Relaxed structures: P6/mmm YSi2(11-20) on P-1 In4Sn3O12(001)

4 cells of YSi2(11-20) on 3 of In4Sn3O12(001), with [0001] along [110]; the film is strained by +1.9% and +0.4% in the plane and −1.1% along its normal. The learned potential PET-MAD placed the film on the substrate, for up to three pairs of terminations. DFT then relaxed up to 6 Å on each side of the interface, with the rest of the substrate held and the rest of the film rigid, and the same atoms of each slab alone.

The interface (48 In, 144 O, 48 Si, 36 Sn and 24 Y atoms), relaxed in r2SCAN+rVV10:
300
Lattice="5.1666 6.1835 0 -13.3661 6.1835 0 0 0 50.4" pbc="T T F"
O -7.908 5.146 7.589
O -1.73 5.146 7.589
O -8.919 11.33 7.589
O -11.56 6.696 7.844
O -5.382 6.696 7.844
O 0.795 6.696 7.844
In -9.637 5.996 7.976
In -3.459 5.996 7.976
In 2.718 5.996 7.976
O -2.271 2.102 8.39
O -9.46 8.286 8.39
O -3.282 8.286 8.39
Sn -4.256 2.302 8.765
Sn 1.922 2.302 8.765
Sn -5.267 8.485 8.765
O -4.709 4.237 8.915
O 1.469 4.237 8.915
O -5.72 10.421 8.915
In -6.693 5.463 9.206
In -0.515 5.463 9.206
In -7.704 11.647 9.206
O 0.368 1.51 9.785
O -6.821 7.693 9.785
O -0.643 7.693 9.785
O -9.058 6.157 10.059
O -2.88 6.157 10.059
O 3.297 6.157 10.059
Sn -1.524 1.959 10.304
Sn -8.713 8.143 10.304
Sn -2.535 8.143 10.304
O -7.365 3.924 10.658
O -1.188 3.924 10.658
O -8.376 10.108 10.658
O -3.507 2.463 10.765
O -10.696 8.646 10.765
O -4.518 8.646 10.765
In -3.836 4.613 11.059
In 2.342 4.613 11.059
In -4.847 10.797 11.059
O -11.844 5.729 11.275
O -5.666 5.729 11.275
O 0.511 5.729 11.275
In -12.052 7.653 12.127
In -5.874 7.653 12.127
In 0.304 7.653 12.127
O -0.84 1.75 12.237
O -8.028 7.933 12.237
O -1.851 7.933 12.237
Sn -6.798 4.428 12.598
Sn -0.62 4.428 12.598
Sn -7.809 10.612 12.598
O -8.795 5.096 12.718
O -2.617 5.096 12.718
O 3.561 5.096 12.718
O -4.955 3.585 12.764
O 1.222 3.585 12.764
O -5.966 9.768 12.764
O -3.315 1.538 13.716
O -10.503 7.721 13.716
O -4.326 7.721 13.716
O -12.842 6.21 13.762
O -6.664 6.21 13.762
O -0.486 6.21 13.762
Sn -1.483 0.689 13.864
Sn -8.671 6.873 13.864
Sn -2.494 6.873 13.864
O -7.43 3.447 14.31
O -1.253 3.447 14.31
O -8.441 9.631 14.31
In -3.426 3.617 14.373
In 2.752 3.617 14.373
In -4.437 9.801 14.373
O -9.826 5.559 15.143
O -3.649 5.559 15.143
O 2.529 5.559 15.143
In -11.687 6.755 15.455
In -5.51 6.755 15.455
In 0.668 6.755 15.455
O -4.77 2.712 15.721
O 1.407 2.712 15.721
O -5.781 8.895 15.721
O -0.872 1.214 15.79
O -8.061 7.397 15.79
O -1.883 7.397 15.79
Sn -6.68 3.192 16.23
Sn -0.502 3.192 16.23
Sn -7.691 9.376 16.23
O -6.454 5.202 16.608
O -0.277 5.202 16.608
O -7.465 11.385 16.608
O -2.438 3.563 16.855
O -9.626 9.746 16.855
O -3.449 9.746 16.855
In -8.811 5.768 17.044
In -2.633 5.768 17.044
In 3.545 5.768 17.044
O -10.654 7.008 17.363
O -4.476 7.008 17.363
O 1.702 7.008 17.363
O -5.862 2.927 18.116
O 0.315 2.927 18.116
O -6.873 9.111 18.116
Sn -3.774 2.673 18.169
Sn -10.963 8.856 18.169
Sn -4.785 8.856 18.169
In -11.936 5.586 18.651
In -5.759 5.586 18.651
In 0.419 5.586 18.651
O -10.047 4.69 18.829
O -3.869 4.69 18.829
O 2.308 4.69 18.829
O -7.839 6.209 18.833
O -1.661 6.209 18.833
O 4.517 6.209 18.833
O -2.318 2.848 19.73
O -11.715 7.512 19.726
O -5.538 7.512 19.726
O 0.64 7.512 19.726
O -9.507 9.031 19.73
O -3.329 9.031 19.73
In -0.429 1.951 19.907
In -7.617 8.135 19.907
In -1.44 8.135 19.907
O -6.503 4.611 20.442
O -0.325 4.611 20.442
Sn -8.591 4.865 20.389
Sn -2.413 4.865 20.389
Sn 3.765 4.865 20.389
O -7.514 10.794 20.442
O -8.9 6.713 21.195
O -2.722 6.713 21.195
O 3.455 6.713 21.195
In -3.554 1.77 21.514
In -10.743 7.953 21.514
In -4.565 7.953 21.514
O -3.75 3.975 21.703
O 2.428 3.975 21.703
O -4.761 10.158 21.703
O 0.267 2.336 21.95
O -6.922 8.519 21.95
O -0.744 8.519 21.95
Sn -5.685 4.346 22.328
Sn 0.493 4.346 22.328
Sn -6.696 10.529 22.328
O -7.595 4.826 22.837
O -1.417 4.826 22.837
O -11.493 6.324 22.768
O -5.316 6.324 22.768
O 0.862 6.324 22.768
O -8.606 11.009 22.837
In -0.678 0.782 23.103
In -7.866 6.966 23.103
In -1.689 6.966 23.103
O -2.539 1.979 23.415
O -9.727 8.162 23.415
O -3.55 8.162 23.415
In -2.762 3.92 24.185
O -4.935 4.09 24.249
O 1.243 4.09 24.249
In -9.95 10.104 24.185
In -3.773 10.104 24.185
O -5.946 10.274 24.249
Sn -10.882 6.848 24.694
Sn -4.705 6.848 24.694
Sn 1.473 6.848 24.694
O 0.477 1.328 24.797
O -9.05 6 24.842
O -2.873 6 24.842
O 3.305 6 24.842
O -6.712 7.511 24.797
O -0.534 7.511 24.797
O -3.581 2.44 25.84
O -1.253 3.972 25.81
O -10.77 8.643 25.842
O -4.585 8.62 25.834
O -8.418 10.149 25.811
Sn -5.584 3.103 25.932
Sn 0.575 3.107 25.907
O -7.444 3.973 25.867
Sn -6.592 9.289 25.919
O -5.336 5.815 26.353
O -11.515 5.907 26.426
O 0.835 5.88 26.374
In 4.818 6.033 26.447
In -1.334 6.055 26.442
In -7.516 6.033 26.472
O -0.621 1.791 27.197
O -7.741 7.967 27.207
O -1.533 7.994 27.239
In -2.463 2.999 27.516
In -3.436 9.143 27.505
In -9.601 9.194 27.504
O 1.107 3.657 27.849
O 3.435 5.127 27.79
O -5.937 9.838 27.835
O -4.898 3.599 27.878
O -2.659 5.163 27.853
O -8.871 5.186 28.037
Sn -4.587 5.572 28.268
Sn 1.575 5.602 28.279
Sn -10.839 5.634 28.379
O -4.434 7.576 28.603
O 1.743 7.604 28.738
O -10.729 7.708 28.663
O -6.496 5.896 28.83
O -0.326 5.972 28.843
O -12.779 5.961 28.891
In 0.433 2.026 29.027
In -6.659 8.176 29.058
In -0.504 8.242 29.189
O -2.498 9.304 29.427
O -8.579 9.381 29.37
O -1.555 3.218 29.457
Sn -7.984 5.074 30.065
Sn -1.593 5.138 30.162
O 2.275 5.355 30.334
O -3.72 5.471 30.267
O -10.184 5.675 30.417
Sn -8.57 11.188 30.43
In -3.628 7.833 30.564
In -9.885 8.036 30.617
In -2.724 1.817 30.689
O -7.768 7.151 30.663
O -5.597 8.957 30.699
O -0.554 1.189 30.803
O -1.571 7.14 30.778
O 1.107 3.073 30.956
O -4.802 2.848 31.056
Si 1.893 4.457 31.709
Si 0.333 1.914 32.045
Y -4.22 4.593 32.226
Si -6.07 9.144 32.298
Si -7.723 7.134 32.368
Si -0.476 4.492 32.651
Si -7.202 4.833 32.67
Y -10.981 5.916 32.682
Y -0.815 7.829 32.745
Si -4.133 7.907 33.039
Y -8.903 9.53 33.132
Si -2.847 1.385 33.16
Si -5.843 4.012 34.598
Si -1.235 5.423 34.655
Si -9.142 6.956 34.681
Si -8.361 11.738 34.741
Y -0.695 2.37 34.841
Si -3.931 2.6 34.785
Y 1.898 5.306 34.781
Si -3.065 6.907 34.792
Si -11.026 8.464 34.76
Si -6.583 10.127 34.805
Y -6.137 6.997 34.943
Y -3.599 10.076 34.968
Si -2.903 1.535 36.724
Si -0.292 4.639 36.705
Si 1.503 3.08 36.803
Si -6.507 4.65 36.798
Y -3.381 4.65 36.836
Y -11.364 6.195 36.836
Si -8.324 6.196 36.777
Si 4.065 6.2 36.802
Y -0.813 7.729 36.793
Si -3.919 7.751 36.806
Si -5.753 9.247 36.814
Y -8.812 9.296 36.832
Si -3.779 2.311 38.789
Y -0.678 2.299 38.779
Si -5.547 3.829 38.787
Si -1.195 5.402 38.789
Y 1.905 5.391 38.779
Si -9.17 6.948 38.789
Y -6.069 6.937 38.779
Si -2.964 6.921 38.787
Si -10.939 8.467 38.787
Si -6.587 10.04 38.789
Y -3.486 10.028 38.779
Si -8.355 11.559 38.787
Si -2.885 1.54 40.787
Si 1.534 3.056 40.787
Si -6.441 4.602 40.787
Y -3.376 4.618 40.83
Si -0.302 4.632 40.787
Si 4.117 6.148 40.787
Y -11.35 6.164 40.83
Si -8.276 6.178 40.787
Si -3.858 7.694 40.787
Y -0.792 7.71 40.83
Y -8.767 9.255 40.83
Si -5.693 9.269 40.787
Y -0.682 2.303 42.585
Y 1.901 5.395 42.585
Y -6.073 6.94 42.585
Y -3.49 10.032 42.585
Si -3.731 2.269 42.859
Si -5.607 3.882 42.859
Si -1.147 5.361 42.859
Si -9.122 6.907 42.859
Si -3.023 6.974 42.859
Si -10.998 8.52 42.859
Si -6.539 9.998 42.859
Si -8.415 11.612 42.859

The strained slab of P6/mmm YSi2(11-20) alone (48 Si and 24 Y atoms), relaxed in r2SCAN+rVV10:
72
Lattice="5.1666 6.1835 0 -13.3661 6.1835 0 0 0 24" pbc="T T F"
Si -2.904 1.655 6.945
Si 1.522 3.148 6.944
Si -6.453 4.693 6.945
Si -0.321 4.747 6.945
Si 4.106 6.24 6.944
Si -8.296 6.293 6.945
Si -3.869 7.785 6.944
Si -5.712 9.384 6.945
Y -3.386 4.719 7.197
Y -11.361 6.264 7.197
Y -0.803 7.81 7.197
Y -8.778 9.356 7.197
Si -3.768 2.396 9.011
Y -0.691 2.4 9.013
Si -5.589 3.95 9.01
Si -1.184 5.488 9.011
Y 1.893 5.492 9.013
Si -9.16 7.033 9.012
Y -6.082 7.038 9.013
Si -3.006 7.042 9.01
Si -10.98 8.588 9.01
Si -6.576 10.124 9.012
Y -3.499 10.13 9.013
Si -8.397 11.679 9.01
Si -2.872 1.605 11.014
Si 1.495 3.192 11.015
Si -6.481 4.737 11.015
Y -3.384 4.716 11.025
Si -0.288 4.696 11.014
Si -8.263 6.243 11.014
Y -11.36 6.263 11.025
Si 4.078 6.283 11.015
Si -3.897 7.829 11.015
Y -0.801 7.808 11.025
Si -5.68 9.335 11.014
Y -8.776 9.355 11.025
Si -3.79 2.41 12.991
Y -0.69 2.398 12.981
Si -5.559 3.929 12.989
Si -1.207 5.502 12.991
Y 1.894 5.49 12.981
Si -9.182 7.048 12.991
Y -6.081 7.036 12.981
Si -2.976 7.02 12.989
Si -10.95 8.566 12.989
Si -6.599 10.139 12.991
Y -3.498 10.127 12.981
Si -8.367 11.658 12.989
Si -2.897 1.639 14.989
Si 1.522 3.155 14.989
Si -6.453 4.701 14.989
Y -3.387 4.717 15.031
Si -0.313 4.731 14.989
Si 4.105 6.247 14.989
Y -11.362 6.263 15.031
Si -8.288 6.277 14.989
Si -3.87 7.793 14.989
Y -0.804 7.809 15.031
Y -8.779 9.355 15.031
Si -5.705 9.369 14.989
Y -0.693 2.402 16.786
Y 1.89 5.494 16.786
Y -6.085 7.04 16.786
Y -3.502 10.132 16.786
Si -3.742 2.368 17.06
Si -5.618 3.982 17.061
Si -1.159 5.46 17.06
Si -9.134 7.006 17.06
Si -3.035 7.073 17.061
Si -11.01 8.619 17.061
Si -6.551 10.098 17.06
Si -8.427 11.711 17.061

The interface (48 In, 144 O, 48 Si, 36 Sn and 24 Y atoms), relaxed in r2SCAN+rVV10:
300
Lattice="5.1666 6.1835 0 -13.3661 6.1835 0 0 0 50.4" pbc="T T F"
O -13.145 6.441 7.569
O -6.968 6.441 7.569
O -0.79 6.441 7.569
O -3.29 1.635 7.701
O -10.478 7.819 7.701
O -4.301 7.819 7.701
Sn -1.435 1.059 8.104
Sn -8.624 7.242 8.104
Sn -2.446 7.242 8.104
O -1.175 3.173 8.301
O -8.364 9.357 8.301
O -2.186 9.357 8.301
In -3.239 3.551 8.608
In 2.939 3.551 8.608
In -4.25 9.735 8.608
O -9.763 5.561 8.91
O -3.585 5.561 8.91
O 2.593 5.561 8.91
In -11.782 6.718 9.144
In -5.605 6.718 9.144
In 0.573 6.718 9.144
O -4.769 2.676 9.702
O 1.408 2.676 9.702
O -5.78 8.859 9.702
O -0.877 1.22 10.072
O -8.065 7.404 10.072
O -1.887 7.404 10.072
Sn -6.633 3.22 10.233
Sn -0.455 3.22 10.233
Sn -7.644 9.403 10.233
O -6.379 5.202 10.47
O -0.201 5.202 10.47
O -7.39 11.386 10.47
O -2.459 3.621 10.791
O -9.647 9.805 10.791
O -3.47 9.805 10.791
In -8.941 5.779 11.051
In -2.764 5.779 11.051
In 3.414 5.779 11.051
O -10.73 6.997 11.24
O -4.552 6.997 11.24
O 1.626 6.997 11.24
Sn -3.785 2.646 12.11
O -5.853 3.021 12.123
O 0.324 3.021 12.123
Sn -10.973 8.829 12.11
Sn -4.796 8.829 12.11
O -6.864 9.204 12.123
In -11.96 5.579 12.551
In -5.782 5.579 12.551
In 0.395 5.579 12.551
O -10.047 4.69 12.764
O -3.869 4.69 12.764
O 2.308 4.69 12.764
O -7.839 6.209 12.768
O -1.661 6.209 12.768
O 4.517 6.209 12.768
O -2.318 2.848 13.665
O -11.715 7.512 13.661
O -5.538 7.512 13.661
O 0.64 7.512 13.661
O -9.507 9.031 13.665
O -3.329 9.031 13.665
In -0.429 1.951 13.842
In -7.617 8.135 13.842
In -1.44 8.135 13.842
Sn -8.591 4.865 14.325
Sn -2.413 4.865 14.325
Sn 3.765 4.865 14.325
O -6.503 4.611 14.378
O -0.325 4.611 14.378
O -7.514 10.794 14.378
O -8.9 6.713 15.131
O -2.722 6.713 15.131
O 3.455 6.713 15.131
In -3.554 1.77 15.45
In -10.743 7.953 15.45
In -4.565 7.953 15.45
O -3.75 3.975 15.639
O 2.428 3.975 15.639
O -4.761 10.158 15.639
O 0.267 2.336 15.885
O -6.922 8.519 15.885
O -0.744 8.519 15.885
Sn -5.685 4.346 16.264
Sn 0.493 4.346 16.264
Sn -6.696 10.529 16.264
O -11.493 6.324 16.704
O -5.316 6.324 16.704
O 0.862 6.324 16.704
O -7.595 4.826 16.773
O -1.417 4.826 16.773
O -8.606 11.009 16.773
In -0.678 0.782 17.038
In -7.866 6.966 17.038
In -1.689 6.966 17.038
O -2.539 1.979 17.35
O -9.727 8.162 17.35
O -3.55 8.162 17.35
In -2.762 3.92 18.12
In -9.95 10.104 18.12
In -3.773 10.104 18.12
O -4.935 4.09 18.184
O 1.243 4.09 18.184
O -5.946 10.274 18.184
Sn -10.882 6.848 18.63
Sn -4.705 6.848 18.63
Sn 1.473 6.848 18.63
O 0.477 1.328 18.732
O -6.712 7.511 18.732
O -0.534 7.511 18.732
O -9.05 6 18.778
O -2.873 6 18.778
O 3.305 6 18.778
O -7.41 3.953 19.73
O -1.232 3.953 19.73
O -8.421 10.136 19.73
O -3.57 2.441 19.775
O -10.759 8.625 19.775
O -4.581 8.625 19.775
Sn -5.578 3.104 19.877
Sn 0.6 3.104 19.877
Sn -6.589 9.287 19.877
O -11.525 5.862 20.323
O -5.347 5.862 20.323
O 0.83 5.862 20.323
In -7.521 6.032 20.387
In -1.343 6.032 20.387
In 4.834 6.032 20.387
O -0.555 1.79 21.157
O -7.743 7.973 21.157
O -1.566 7.973 21.157
In -2.416 2.986 21.469
In -9.604 9.17 21.469
In -3.427 9.17 21.469
O -8.865 5.126 21.734
O -2.688 5.126 21.734
O 3.49 5.126 21.734
O -4.967 3.628 21.803
O 1.211 3.628 21.803
O -5.978 9.812 21.803
Sn -10.775 5.607 22.244
Sn -4.597 5.607 22.244
Sn 1.58 5.607 22.244
O -10.549 7.616 22.622
O -4.371 7.616 22.622
O 1.806 7.616 22.622
O -12.71 5.978 22.869
O -6.532 5.978 22.869
O -0.355 5.978 22.869
In 0.461 1.999 23.057
In -6.728 8.183 23.057
In -0.55 8.183 23.057
O -1.382 3.239 23.377
O -8.571 9.423 23.377
O -2.393 9.423 23.377
O -9.957 5.342 24.13
O -3.78 5.342 24.13
O 2.398 5.342 24.13
Sn -7.869 5.087 24.183
Sn -1.692 5.087 24.183
Sn -8.88 11.271 24.183
In -2.665 1.818 24.665
In -9.854 8.001 24.665
In -3.676 8.001 24.665
O -0.776 0.921 24.842
O -4.745 2.44 24.846
O 1.433 2.44 24.846
O -7.964 7.104 24.842
O -1.787 7.104 24.842
O -5.756 8.623 24.846
O -0.227 5.26 25.745
O -3.444 9.919 25.743
O -2.444 3.748 25.755
O -6.43 5.247 25.785
O -9.624 9.938 25.756
O -7.401 11.434 25.752
In -4.506 4.37 25.93
In 1.663 4.375 25.896
In -5.506 10.552 25.912
Sn 0.674 1.093 26.374
Sn -6.501 7.274 26.366
Sn -0.32 7.305 26.378
O -4.431 6.977 26.46
O -10.598 7.053 26.488
O 1.756 7.054 26.462
O 0.36 2.93 27.225
O -6.753 9.09 27.231
O -5.723 2.962 27.274
In -7.592 4.194 27.504
In -1.44 4.227 27.515
In -8.576 10.414 27.498
O -1.641 6.406 27.669
O 4.485 6.386 27.657
O -7.782 6.431 27.851
O -3.761 4.745 28.022
O -9.946 4.78 27.954
O 2.27 4.794 27.964
Sn -3.538 6.733 28.325
Sn 2.609 6.759 28.32
Sn -9.777 6.77 28.376
O -3.272 8.733 28.64
O -9.605 8.846 28.68
O -2.275 2.568 28.781
O -11.69 7.157 28.917
O 0.736 7.221 28.905
In 1.49 3.163 29.009
O -5.382 7.155 28.997
In -5.644 9.339 29.069
In -4.635 3.224 29.201
O -7.583 10.486 29.392
O -6.691 4.302 29.501
O -0.582 4.418 29.491
In -6.91 6.264 30.145
O -2.627 6.745 30.329
In -0.387 6.324 30.364
O 3.305 6.581 30.361
O -9.04 6.87 30.411
In -12.541 6.188 30.573
Sn -2.542 8.963 30.553
Sn -8.786 9.141 30.571
Sn -1.621 3.018 30.652
O -4.497 10.034 30.705
O 0.491 2.422 30.801
O -6.776 8.354 30.792
O -0.526 8.458 30.86
O 2.192 4.275 30.976
O -3.547 3.979 31.065
Si 3.013 5.643 31.709
Si 1.413 3.113 32.044
Y -2.99 5.785 32.298
Si -4.961 10.326 32.307
Si -6.511 8.313 32.471
Y -4.776 2.786 32.796
Si 0.678 5.647 32.764
Si -5.901 6.051 32.772
Y -10.02 7.1 32.767
Si -2.993 9.175 33.041
Y -7.772 10.684 33.128
Si -1.631 2.495 33.159
Si -7.942 8.056 34.547
Si -4.645 5.12 34.617
Si -0.102 6.56 34.749
Si -1.909 8.07 34.731
Y 0.484 3.465 34.849
Si -2.746 3.707 34.798
Si -10.596 5.054 34.825
Y 3.035 6.414 34.771
Si -12.379 6.663 34.762
Si -9.839 9.554 34.75
Y -4.95 8.136 34.943
Y -7.609 5.059 34.96
Si -1.729 2.646 36.72
Si 0.901 5.723 36.737
Si -7.173 7.356 36.742
Si 0.064 1.134 36.8
Y -4.812 2.674 36.78
Si 2.699 4.184 36.784
Si -5.37 5.801 36.794
Y -2.25 5.797 36.806
Y -10.198 7.313 36.833
Si -2.731 8.887 36.78
Y -7.636 10.415 36.815
Si -4.571 10.378 36.817
Si -2.616 3.44 38.775
Y 0.485 3.428 38.766
Si -10.59 4.986 38.775
Y -7.49 4.974 38.766
Si -4.384 4.959 38.773
Si -12.359 6.504 38.773
Si -0.032 6.532 38.775
Y 3.068 6.52 38.766
Si -8.007 8.078 38.775
Y -4.906 8.066 38.766
Si -1.801 8.05 38.773
Si -9.776 9.596 38.773
Si 0.113 1.094 40.773
Y -4.796 2.655 40.816
Si -1.722 2.669 40.773
Si 2.697 4.185 40.773
Si -5.278 5.731 40.773
Y -2.213 5.747 40.816
Si 0.861 5.761 40.773
Y -10.187 7.293 40.816
Si -7.113 7.307 40.773
Si -2.695 8.823 40.773
Y -7.604 10.385 40.816
Si -4.53 10.399 40.773
Y 0.481 3.432 42.571
Y -7.494 4.978 42.571
Y 3.065 6.524 42.571
Y -4.91 8.07 42.571
Si -2.568 3.398 42.845
Si -10.542 4.944 42.845
Si -4.444 5.012 42.845
Si 0.016 6.49 42.845
Si -12.418 6.558 42.845
Si -7.959 8.036 42.845
Si -1.86 8.103 42.845
Si -9.835 9.649 42.845

The interface (48 In, 144 O, 48 Si, 36 Sn and 24 Y atoms), relaxed in r2SCAN+rVV10:
300
Lattice="5.1666 6.1835 0 -13.3661 6.1835 0 0 0 50.4" pbc="T T F"
O -9.258 6.325 7.198
O -3.081 6.325 7.198
O 3.097 6.325 7.198
Sn -1.984 1.909 7.943
Sn -9.173 8.092 7.943
Sn -2.995 8.092 7.943
O -3.868 2.599 7.971
O -11.057 8.782 7.971
O -4.879 8.782 7.971
O -7.559 3.777 8.093
O -1.381 3.777 8.093
O -8.569 9.961 8.093
In -9.957 4.721 8.374
In -3.779 4.721 8.374
In 2.399 4.721 8.374
O -11.799 5.727 8.753
O -5.621 5.727 8.753
O 0.556 5.727 8.753
In -12.066 7.658 9.537
In -5.889 7.658 9.537
In 0.289 7.658 9.537
O -0.847 1.602 9.578
O -8.036 7.786 9.578
O -1.858 7.786 9.578
Sn -6.777 4.452 9.935
Sn -0.599 4.452 9.935
Sn -7.788 10.636 9.935
O -8.795 5.099 10.103
O -2.618 5.099 10.103
O 3.56 5.099 10.103
O -4.983 3.542 10.198
O 1.194 3.542 10.198
O -5.994 9.726 10.198
O -3.283 1.539 11.055
O -10.472 7.723 11.055
O -4.294 7.723 11.055
O -12.842 6.222 11.164
O -6.665 6.222 11.164
O -0.487 6.222 11.164
Sn -8.667 6.831 11.29
Sn -2.489 6.831 11.29
Sn 3.688 6.831 11.29
O -7.442 3.483 11.688
O -1.264 3.483 11.688
In -3.429 3.615 11.744
In 2.749 3.615 11.744
O -8.452 9.666 11.688
In -4.44 9.799 11.744
O -9.839 5.556 12.538
O -3.661 5.556 12.538
O 2.516 5.556 12.538
In -11.687 6.755 12.843
In -5.51 6.755 12.843
In 0.668 6.755 12.843
O -4.77 2.712 13.108
O 1.407 2.712 13.108
O -5.781 8.895 13.108
O -0.872 1.214 13.177
O -8.061 7.397 13.177
O -1.883 7.397 13.177
Sn -6.68 3.192 13.617
Sn -0.502 3.192 13.617
Sn -7.691 9.376 13.617
O -6.454 5.202 13.996
O -0.277 5.202 13.996
O -7.465 11.385 13.996
O -2.438 3.563 14.242
O -9.626 9.746 14.242
O -3.449 9.746 14.242
In -8.811 5.768 14.431
In -2.633 5.768 14.431
In 3.545 5.768 14.431
O -10.654 7.008 14.75
O -4.476 7.008 14.75
O 1.702 7.008 14.75
O -5.862 2.927 15.503
O 0.315 2.927 15.503
O -6.873 9.111 15.503
Sn -3.774 2.673 15.556
Sn -10.963 8.856 15.556
Sn -4.785 8.856 15.556
In -11.936 5.586 16.039
In -5.759 5.586 16.039
In 0.419 5.586 16.039
O -10.047 4.69 16.216
O -3.869 4.69 16.216
O 2.308 4.69 16.216
O -7.839 6.209 16.22
O -1.661 6.209 16.22
O 4.517 6.209 16.22
O -2.318 2.848 17.117
O -11.715 7.512 17.113
O -5.538 7.512 17.113
O 0.64 7.512 17.113
O -9.507 9.031 17.117
O -3.329 9.031 17.117
In -0.429 1.951 17.294
In -7.617 8.135 17.294
In -1.44 8.135 17.294
O -6.503 4.611 17.83
O -0.325 4.611 17.83
Sn -8.591 4.865 17.776
Sn -2.413 4.865 17.776
Sn 3.765 4.865 17.776
O -7.514 10.794 17.83
O -8.9 6.713 18.582
O -2.722 6.713 18.582
O 3.455 6.713 18.582
In -3.554 1.77 18.902
In -10.743 7.953 18.902
In -4.565 7.953 18.902
O -3.75 3.975 19.091
O 2.428 3.975 19.091
O -4.761 10.158 19.091
O 0.267 2.336 19.337
O -6.922 8.519 19.337
O -0.744 8.519 19.337
Sn -5.685 4.346 19.715
Sn 0.493 4.346 19.715
Sn -6.696 10.529 19.715
O -7.595 4.826 20.225
O -1.417 4.826 20.225
O -11.493 6.324 20.156
O -5.316 6.324 20.156
O 0.862 6.324 20.156
O -8.606 11.009 20.225
In -0.678 0.782 20.49
In -7.866 6.966 20.49
In -1.689 6.966 20.49
O -2.539 1.979 20.802
O -9.727 8.162 20.802
O -3.55 8.162 20.802
In -2.762 3.92 21.572
O -4.935 4.09 21.636
O 1.243 4.09 21.636
In -9.95 10.104 21.572
In -3.773 10.104 21.572
O -5.946 10.274 21.636
Sn -10.882 6.848 22.082
Sn -4.705 6.848 22.082
Sn 1.473 6.848 22.082
O 0.477 1.328 22.184
O -9.05 6 22.23
O -2.873 6 22.23
O 3.305 6 22.23
O -6.712 7.511 22.184
O -0.534 7.511 22.184
O -3.57 2.441 23.227
O -7.41 3.953 23.181
O -1.232 3.953 23.181
O -10.759 8.625 23.227
O -4.581 8.625 23.227
O -8.421 10.136 23.181
Sn -5.578 3.104 23.329
Sn 0.6 3.104 23.329
Sn -6.589 9.287 23.329
O -11.525 5.862 23.775
O -5.347 5.862 23.775
O 0.83 5.862 23.775
In -7.521 6.032 23.839
In -1.343 6.032 23.839
In 4.834 6.032 23.839
O -0.555 1.79 24.609
O -7.743 7.973 24.609
O -1.566 7.973 24.609
In -2.416 2.986 24.921
In -9.604 9.17 24.921
In -3.427 9.17 24.921
O -8.865 5.126 25.186
O -2.688 5.126 25.186
O 3.49 5.126 25.186
O -4.967 3.628 25.255
O 1.211 3.628 25.255
O -5.978 9.812 25.255
Sn -10.786 5.617 25.674
Sn -4.618 5.618 25.672
Sn 1.592 5.602 25.684
O -4.364 7.617 26.006
O -10.542 7.615 26.126
O 1.828 7.604 26.097
O -0.337 5.992 26.339
O -12.712 5.97 26.393
O -6.551 5.996 26.372
In 0.496 1.988 26.477
In -6.718 8.193 26.483
In -0.512 8.187 26.453
O -1.383 3.228 26.838
O -2.383 9.402 26.849
O -8.584 9.363 26.948
O -10.011 5.24 27.533
Sn -7.93 5.071 27.609
Sn -1.719 5.085 27.569
O 2.417 5.269 27.593
O -3.809 5.472 27.597
Sn -8.897 11.241 27.674
In -3.64 7.989 28.025
In -2.638 1.873 28.132
O -4.704 2.449 28.251
O 1.394 2.421 28.308
O -1.792 7.094 28.303
In -9.899 7.936 28.264
O -5.67 8.325 28.284
O -0.827 0.923 28.36
O -8.059 6.987 28.521
O -0.22 5.192 29.13
O -2.476 3.832 29.212
O -6.518 5.105 29.218
O -3.636 9.884 29.193
O -7.654 11.371 29.319
In 1.677 4.316 29.358
In -4.476 4.529 29.411
In -5.642 10.667 29.374
O -9.72 9.822 29.476
Sn -0.218 7.257 29.642
Sn 0.666 1.08 29.812
Sn -6.455 7.227 29.835
O -10.75 6.683 29.892
O 1.756 6.864 30.046
O -4.612 6.503 30.472
O -6.642 9.119 30.534
O -5.3 2.886 30.683
O 0.726 2.978 30.819
In -7.63 4.058 30.874
In -1.194 4.232 30.951
O -1.405 6.579 31.124
In -8.44 10.021 31.218
O -0.544 0.863 31.504
O -6.946 6.612 31.81
Y 2.572 7.149 32.042
Si -5.18 3.122 32.384
Y -4.726 6.472 32.73
Si -3.017 3.836 32.756
Si -1.59 6.994 32.761
Y 0.677 2.136 32.981
Si -9.671 8.245 33.005
Si -8.018 6.542 33.097
Si -6.945 11.276 33.108
Si 0.314 5.375 33.163
Si -5.306 9.553 33.223
Y -7.553 3.565 33.687
Si -1.591 1.297 34.983
Si -5.111 4.339 35.042
Si -10.477 9.08 35.045
Si -8.111 11.98 35.038
Si -6.878 6.006 35.133
Si -2.653 7.332 35.132
Si 1.096 4.438 35.152
Y -10.07 5.858 35.189
Y 0.445 7.527 35.236
Y -2.031 4.447 35.294
Si -4.502 8.871 35.304
Y -7.477 8.979 35.251
Si -2.471 2.076 37.073
Y 0.579 2.092 37.114
Si -4.268 3.643 37.141
Si 0.117 5.2 37.138
Si -7.911 6.715 37.143
Si -9.711 8.254 37.124
Si -7.119 11.39 37.102
Y -7.361 3.628 37.203
Y 3.197 5.173 37.181
Y -4.797 6.681 37.244
Si -1.666 6.749 37.178
Si -5.356 9.865 37.219
Si -1.574 1.292 39.141
Si -5.197 4.411 39.143
Y -2.096 4.399 39.133
Si 1.01 4.384 39.141
Y -10.071 5.945 39.133
Si -6.965 5.93 39.141
Si -2.613 7.503 39.143
Y 0.487 7.491 39.133
Si -10.588 9.049 39.143
Y -7.487 9.037 39.133
Si -4.382 9.022 39.141
Si -8.005 12.141 39.143
Si -2.468 2.065 41.141
Si -4.303 3.641 41.141
Si 0.116 5.157 41.141
Si -7.859 6.703 41.141
Si -1.72 6.732 41.141
Si -9.694 8.278 41.141
Si -5.276 9.794 41.141
Si -7.111 11.37 41.141
Y 0.598 2.081 41.183
Y -7.377 3.627 41.183
Y 3.181 5.173 41.183
Y -4.793 6.718 41.183
Y -2.1 4.403 42.938
Y -10.074 5.949 42.938
Y 0.484 7.495 42.938
Y -7.491 9.041 42.938
Si -1.633 1.345 43.213
Si -5.149 4.37 43.212
Si 0.95 4.437 43.213
Si -7.025 5.983 43.213
Si -2.565 7.461 43.212
Si -10.54 9.007 43.212
Si -4.441 9.075 43.213
Si -7.957 12.099 43.212
